Relaxed structures from a DFT study of an O vacancy near the interface of amorphous Al2O3 on amorphous InGa3Zn2O8

They can include metastable forms and reference structures, such as a clean host or a free molecule. Learned potentials proposed many of the starting structures, and made any amorphous part.

A periodic cell (Al104Ga60In20O315Zn40), relaxed in HSE06:
539
Lattice="11 11 0 -11 11 0 0 0 25.3497" pbc="T T T"
Ga -2.62 3.95 0.226
O -3.123 9.358 0.217
O 7.881 9.37 0.215
Ga -2.619 14.937 0.218
O 0.284 9.904 0.261
O 0.297 20.917 0.294
In 2.538 3.903 0.399
In 2.534 14.898 0.39
O -5.371 7.176 0.711
O 5.606 7.227 0.652
Zn -3.456 11.302 0.701
Zn 7.561 11.313 0.714
Zn -7.396 11.682 0.684
Zn 3.574 11.698 0.678
Ga -1.408 9.084 0.919
Ga -5.449 16.262 0.915
Ga -1.403 20.092 0.932
Ga 3.452 7.351 0.98
Ga 5.549 16.231 0.956
Ga 3.453 18.325 0.995
O -2.04 5.499 1.141
O 3.697 5.482 1.093
O -2.044 16.494 1.136
O 3.693 16.456 1.12
In -0.008 6.199 1.233
O 1.527 7.726 1.159
O -5.195 14.192 1.187
O 5.781 14.179 1.198
O 1.529 18.722 1.197
In -0.013 17.197 1.257
O -2.022 2.864 1.598
O -2.012 13.858 1.592
Zn -0.073 2.895 1.668
O 3.283 10.126 1.735
O 0.342 11.99 1.726
O -8.016 13.313 1.667
O 2.96 13.316 1.675
Zn -0.06 13.883 1.655
O 0.347 1.013 1.754
O -7.71 10.124 1.752
Zn -9.551 9.692 1.909
Zn 1.435 9.715 1.882
O -2.017 10.54 2.137
O 8.985 10.549 2.143
O -4.715 11.351 2.19
O 6.287 11.354 2.191
O 0.757 4.493 2.329
O -1.116 7.802 2.317
O -1.125 18.804 2.332
O 0.726 15.485 2.361
Ga -4.946 13.1 2.603
Ga 6.04 13.096 2.619
O 3.938 7.828 2.743
O -5.009 5.506 2.79
Zn -2.683 6.412 2.773
O -7.055 7.813 2.755
O -5.014 16.539 2.753
Zn -2.7 17.413 2.761
O -3.744 7.999 3.097
O 7.247 8.01 3.087
Ga -0.713 11.392 3.129
Ga 10.289 11.394 3.144
Zn -2.32 3.66 3.291
Ga -5.376 7.284 3.325
Ga 5.614 7.305 3.326
Zn -2.304 14.665 3.279
Ga -8.168 13.025 3.448
Ga -7.14 9.887 3.462
Ga 3.843 9.889 3.452
In -3.708 10.006 3.47
In 7.284 10.013 3.474
Ga 2.82 13.032 3.461
O 0.372 9.847 3.585
O 0.373 20.849 3.599
O -6.341 13.546 3.842
O 0.949 6.743 3.874
O -3.715 13.441 3.931
O 7.274 13.44 3.942
O 4.648 13.542 3.86
Zn -6.22 15.58 3.872
Zn 4.767 15.58 3.912
O 0.946 17.741 3.893
Ga -0.291 8.092 3.958
Ga -0.294 19.09 3.967
Ga 1.267 4.832 4.067
O -8.125 11.367 4.137
O 2.851 11.364 4.126
Ga 1.256 15.829 4.09
O -1.008 1.846 4.289
O -2.315 5.234 4.309
Zn 2.802 7.148 4.285
O -0.998 12.839 4.279
O -2.322 16.238 4.297
Zn 2.802 18.143 4.29
O -5.571 9.753 4.388
O 5.412 9.762 4.383
O 1.765 2.966 4.56
O 3.109 5.222 4.635
O 1.759 13.965 4.585
O 3.098 16.221 4.668
O -8.036 8.923 5.007
O 2.95 8.929 5.002
O -2.381 10.672 4.952
O 8.617 10.674 4.953
O -5.854 7.213 5.148
O 5.129 7.229 5.14
Zn -9.39 10.346 5.121
Zn 1.59 10.347 5.123
Ga -2.701 12.514 5.209
Ga 8.291 12.514 5.222
O -0.99 8.019 5.621
Ga -5.527 13.455 5.551
Ga 5.464 13.454 5.571
O -5.106 15.261 5.593
O 5.892 15.258 5.624
O -0.99 19.019 5.629
O 0.517 4.705 5.801
O 0.513 15.701 5.826
Zn -0.331 2.933 5.877
Zn -0.315 13.914 5.878
Ga -6.381 8.843 5.962
Ga 4.6 8.858 5.964
O -4.365 12.16 6.116
O 6.627 12.155 6.121
In -3.213 4.982 6.213
In -3.21 15.98 6.199
Zn 4.784 5.854 6.382
Zn 4.787 16.863 6.418
O -2.265 2.853 6.507
In 2.425 3.846 6.498
O -2.258 13.85 6.494
In 2.42 14.862 6.532
Zn -0.266 6.34 6.578
Zn -0.267 17.341 6.594
In -1.894 9.57 6.708
In 9.089 9.563 6.705
O 0.558 10.294 6.697
O -6.962 13.436 6.722
O 4.031 13.447 6.742
O 0.585 21.296 6.697
O -6.468 10.435 6.977
O 4.518 10.452 6.982
O -3.919 9.174 7.228
O 7.066 9.174 7.222
O 0.939 2.488 7.446
Ga -4.702 10.817 7.378
Ga 6.287 10.818 7.391
O -1.818 5.711 7.466
O 1.321 7.072 7.45
O 0.938 13.476 7.462
O -1.826 16.707 7.461
O 1.324 18.064 7.467
O -4.718 17.008 7.627
O 3.606 5.076 7.7
O -4.705 6.013 7.655
O 3.611 16.089 7.738
O -6.787 8.04 7.765
O 4.199 8.056 7.76
Ga 0.842 8.752 7.788
Zn -9.538 11.612 7.775
Zn 1.46 11.594 7.796
Ga 0.854 19.754 7.778
O -2.156 11.254 8.098
O 8.841 11.252 8.094
Ga -6.58 12.91 8.434
O -0.896 19.817 8.436
O -0.902 8.828 8.472
Ga 4.423 12.927 8.452
In -2.979 13.216 8.479
In 8.025 13.215 8.496
Ga -7.153 9.777 8.647
Zn 2.857 6.685 8.682
Ga 3.841 9.789 8.655
O -4.896 12.161 8.698
O 6.106 12.171 8.703
Zn 2.864 17.704 8.701
In -4.841 7.827 8.779
In 6.146 7.815 8.765
O -8.967 9.496 8.929
O 2.017 9.545 8.905
O -7.873 11.723 8.864
O 3.133 11.744 8.894
Ga -5.595 15.82 8.904
Ga 5.434 15.836 8.949
O -3.916 14.986 9.037
O -3.892 3.993 9.056
Ga 0.359 2.748 9.223
Zn -2.238 5.129 9.239
Ga 0.34 13.751 9.232
Zn -2.27 16.143 9.234
O -1.362 3.22 9.538
O -1.385 14.219 9.53
O -5.546 9.701 9.623
O 5.463 9.704 9.614
O -6.546 14.29 9.633
O 0.251 0.875 9.684
O 0.237 11.881 9.707
O 4.473 14.304 9.656
Ga -1.428 10.95 9.807
Ga 9.577 10.968 9.801
O 1.595 14.956 9.848
O 1.59 3.952 9.864
O 4.78 6.288 9.9
Ga -1.528 7.913 9.929
O -3.227 18.266 9.91
Ga -1.523 18.903 9.886
O -6.153 6.299 9.968
O -3.248 7.326 9.981
O -0.986 6.234 10.391
Zn -9.073 11.042 10.362
Zn 1.918 11.08 10.383
O -0.953 17.24 10.366
O 2.022 6.923 10.58
Zn -4.742 11.245 10.573
Zn 6.269 11.254 10.571
O -2.812 12.009 10.575
O 8.2 12.031 10.57
O 2.11 17.909 10.638
Ga 3.068 3.338 10.84
Ga 3.073 14.356 10.839
O -1.224 20.475 10.946
O -1.234 9.481 10.994
In 0.694 5.402 11.197
In 0.72 16.413 11.167
O 2.948 9.806 11.344
O -8.033 9.8 11.361
O -8.568 12.734 11.518
O 2.427 12.773 11.544
In -1.862 2.618 11.689
Ga 4.423 6.354 11.714
In -1.893 13.585 11.684
Zn -3.168 17.314 11.744
Zn -3.18 6.312 11.756
Ga 2.148 8.274 11.849
Ga 4.423 17.366 11.771
Ga 2.188 19.277 11.909
O 3.585 4.651 12.036
O -0.056 14.534 11.997
O -0.049 3.573 12.065
O -5.689 12.009 12.098
O 5.31 12.01 12.089
O 3.567 15.661 12.056
O -2.866 4.441 12.155
O -2.815 15.452 12.161
O 6.057 6.981 12.256
O -4.943 6.918 12.424
Zn 3.674 11.133 12.55
Zn -7.333 11.138 12.566
O -0.705 1.081 12.794
Ga 1.075 1.522 12.812
O -0.7 12.09 12.842
Ga 1.077 12.562 12.844
Ga -1.165 20.092 12.792
O 3.438 7.432 12.903
Ga -1.163 9.102 12.854
O -2.552 18.883 12.911
O -2.522 7.848 12.977
O 0.607 8.331 12.98
O 3.477 18.457 12.993
O 0.603 19.3 12.975
O 0.662 5.655 13.298
O 0.621 16.622 13.273
Ga -4.807 12.837 13.447
Ga 6.673 8.287 13.463
O -9.046 11.042 13.544
O 1.981 11.092 13.54
Ga 6.2 12.771 13.475
Ga -4.278 8.246 13.561
O -2.962 13.095 13.632
O 8.04 13.088 13.635
O -4.996 14.641 13.719
Al 0.034 15.048 13.713
Al 0.14 4.07 13.829
Zn 4.161 4.173 13.79
O -4.451 10.039 13.822
O 6.597 10.091 13.787
O 5.982 14.59 13.754
Zn 4.128 15.129 13.791
Al -3.198 4.067 13.851
Al -3.199 15.114 13.857
O 1.371 2.808 14.03
O 1.281 13.866 14.092
Al 0.719 7.075 14.272
Al 0.681 18.03 14.26
O -1.285 10.027 14.44
O 9.72 10.035 14.363
O -1.471 4.045 14.59
Ga -1.555 11.948 14.596
Ga 9.446 11.956 14.56
O -1.475 15.05 14.625
Al 3.762 7.498 14.707
O -3.515 5.591 14.812
Al -7.277 7.485 14.836
O -3.528 16.657 14.757
O 5.628 7.664 14.876
O 4.21 5.704 15.042
O 4.205 16.703 15.042
O -5.225 7.611 15.111
O -7.644 9.281 15.111
O 3.394 9.301 15.071
Al -9.002 10.461 15.185
Al 2.043 10.48 15.164
O 5.545 12.301 15.194
O -5.453 12.379 15.17
O 2.117 6.831 15.256
O -0.655 7.291 15.321
O 2.07 17.774 15.261
O -0.722 18.27 15.259
Al -4.515 10.847 15.359
Al 6.523 10.768 15.385
O 3.323 3.432 15.528
O 3.307 14.429 15.523
Al -5.125 5.794 15.654
Al 5.892 5.963 15.708
Al -2.213 6.491 15.713
O -0.437 1.921 15.85
Al 1.52 2.527 15.808
Al 2.569 5.148 15.849
Al -2.301 17.524 15.767
Al -1.043 19.993 15.813
O 0.847 4.301 15.883
Al -1.028 9 15.943
O -2.909 11.351 15.935
O 8.118 11.352 15.929
O -0.452 12.919 15.898
Al 1.453 13.521 15.867
Al 2.552 16.124 15.903
O 0.707 9.659 16.036
O -2.71 8.21 16.088
O -8.697 11.953 16.057
O 2.304 11.969 16.06
O 0.851 15.291 16.126
O 0.644 20.648 16.079
Al 4.825 13.695 16.174
Al -6.154 13.756 16.204
O -2.673 19.273 16.177
Al -1.125 3.584 16.366
Al -1.144 14.595 16.415
O -5.25 9.797 16.542
O 5.848 15.129 16.512
O 5.829 9.695 16.582
O -5.15 15.219 16.576
Al -4.377 8.215 16.743
Al -6.916 9.344 16.746
Al 4.134 9.307 16.696
O -2.826 2.891 16.938
O -1.948 5.201 16.932
Al 6.705 8.097 16.949
O -2.843 13.863 16.923
O -6.911 7.633 17.015
O -2.035 16.23 16.98
O 4.104 7.627 17.069
O -4.265 6.377 17.192
Al -3.613 4.434 17.355
Al -3.613 15.378 17.432
Al -2.936 12.214 17.484
Al 8.076 12.234 17.462
O 2.632 5.295 17.599
O -8.082 10.187 17.635
O 2.989 10.187 17.613
O 2.653 16.326 17.645
O -6.611 12.949 17.671
O 4.375 12.97 17.679
O 1.631 2.573 17.77
Al 1.22 9.629 17.756
O 1.616 13.544 17.817
Al 1.161 20.602 17.822
Al -8.241 12.021 17.907
Al 2.766 12.023 17.911
Al 2.896 6.962 18.119
O -0.734 9.124 18.099
O -0.578 3.492 18.19
O 1.467 7.97 18.238
O -0.619 14.483 18.229
Al 1.177 15.385 18.237
Al 2.948 17.981 18.181
Al 1.256 4.342 18.321
O -4.367 11.623 18.342
O 6.631 11.675 18.324
O 1.494 18.947 18.281
O -0.678 20.112 18.306
Al 0.037 1.829 18.537
O -4.06 8.542 18.467
O -1.532 11.829 18.492
O 9.474 11.86 18.478
O 0.208 5.75 18.593
O 7.053 8.635 18.602
O -10.015 11.224 18.602
O 1.004 11.198 18.597
Al 0.024 12.824 18.559
O 0.096 16.779 18.578
Al -1.445 5.076 18.949
Al -3.657 6.843 18.931
Al -0.17 7.453 18.957
O -3.391 4.785 19.081
O -1.916 6.877 19.097
O -3.355 15.591 19.145
Al -1.531 16.094 19.051
Al -0.155 18.464 19.063
Al -5.787 12.538 19.212
Al 5.215 12.593 19.212
Al -1.438 10.259 19.338
Al -4.526 10.06 19.388
Al 6.508 10.184 19.407
Al 9.606 10.335 19.393
O -1.939 17.898 19.419
O -6.184 9.349 19.641
O -7.52 11.918 19.668
O 3.507 11.912 19.667
O 3.49 6.788 19.762
O 4.909 9.35 19.767
O 3.575 17.808 19.802
Al -3.525 18.431 19.832
O 6.02 6.399 20.015
O 1.913 15.306 20.05
O 1.95 4.251 20.064
O -4.932 6.446 20.099
O 6.064 13.927 20.133
O -2.933 10.092 20.221
O -5 13.879 20.158
O 0.575 1.913 20.253
O 8.097 10.253 20.272
O 0.575 12.883 20.273
Al -4.715 15.668 20.448
Al 4.889 7.727 20.529
Al 1.094 11.137 20.475
Al -9.883 11.173 20.49
Al 6.245 15.712 20.521
Al -5.99 7.836 20.638
O -8.796 9.746 20.617
O 2.223 9.72 20.603
O -5.203 11.438 20.625
O 5.821 11.494 20.631
O -1.122 4.708 20.674
O 0.283 7.493 20.678
Al -7.116 10.46 20.686
Al 3.878 10.471 20.69
O -1.082 15.664 20.737
Al 3.014 5.467 20.816
O -0.451 10.307 20.767
Al 3.033 16.49 20.813
O 0.345 18.472 20.754
O -0.44 21.376 20.835
Al 1.409 14.057 21.214
Al 1.405 3.035 21.253
O 6.85 8.288 21.33
O 4.455 4.613 21.376
O 4.463 15.584 21.374
Al 0.139 5.825 21.525
Al 1.821 8.136 21.527
Al -4.357 12.794 21.484
Al 6.686 12.847 21.472
O -4.642 8.594 21.596
Al 0.202 16.79 21.592
Al 1.86 19.15 21.573
O 1.902 6.257 21.929
O -7.286 8.235 21.897
O 3.758 8.175 21.868
Al -3.287 9.574 21.879
Al 7.834 9.619 21.908
O -3.722 4.873 22.036
O -2.673 13.327 21.966
O 8.352 13.355 21.978
O -3.704 15.893 21.994
O 1.963 17.247 21.984
Al -2.027 4.232 22.147
Al -2.058 15.149 22.129
O 2.791 13.432 22.213
O -9.859 11.448 22.286
O 1.116 11.369 22.272
O -8.206 13.475 22.257
O 0.508 3.992 22.396
O 0.587 14.993 22.424
O -6.976 10.946 22.492
O 4.018 10.93 22.485
Al -0.273 10.167 22.583
Al 4.227 14.374 22.644
Al -0.213 21.217 22.63
O -1.802 9.053 22.711
Al -6.755 14.411 22.652
O -1.125 6.025 22.768
O -3.801 11.097 22.844
O 7.216 11.078 22.847
O 5.714 13.423 22.845
O -1.046 17.038 22.828
O -1.727 20.085 22.765
O -5.277 13.459 22.853
O 0.92 8.813 23.029
Al 2.575 11.829 23.031
Al -8.391 11.854 23.058
O 0.961 19.863 23.072
Al -4.34 5.766 23.444
O -5.907 6.39 23.423
O 5.129 6.391 23.399
Al -4.3 16.772 23.419
Al -1.662 7.472 23.543
Al -6.692 7.91 23.492
Al 4.314 7.888 23.486
Al -5.523 10.799 23.527
Al 5.483 10.85 23.517
Al -2.473 12.351 23.46
Al 8.561 12.394 23.474
Al -1.611 18.48 23.563
O -1.668 3.758 23.944
O -0.964 11.476 23.856
O 10.061 11.513 23.889
O -1.675 14.755 23.92
O -3.33 7.106 24.032
O 5.562 9.128 23.968
O -3.296 18.117 24.015
Al 0.099 3.98 24.069
O -5.52 9.141 24.146
Al 0.087 14.998 24.068
O -6.874 14.494 24.415
O 4.113 14.466 24.404
O 2.994 8.058 24.627
O -8.013 8.023 24.654
O -8.829 11.578 24.706
O 2.155 11.578 24.685
O -4.296 4.581 24.831
Al 1.14 8.4 24.773
Al -5.227 13.585 24.765
Al 5.771 13.587 24.773
O -4.279 15.605 24.818
Al 1.158 19.407 24.805
O -5.817 11.858 24.905
O 5.175 11.852 24.918
O -3.409 12.9 24.863
O 7.583 12.898 24.863
O 0.982 5.169 25.002
O -0.646 7.71 24.979
Al 6.691 8.202 25.015
O 0.974 16.158 25.036
O -0.627 18.725 25.015
O 0.583 2.618 25.082
Al -4.332 8.184 25.06
O 0.554 13.609 25.065
Al 0.466 0.774 25.243
Al 0.441 11.766 25.206
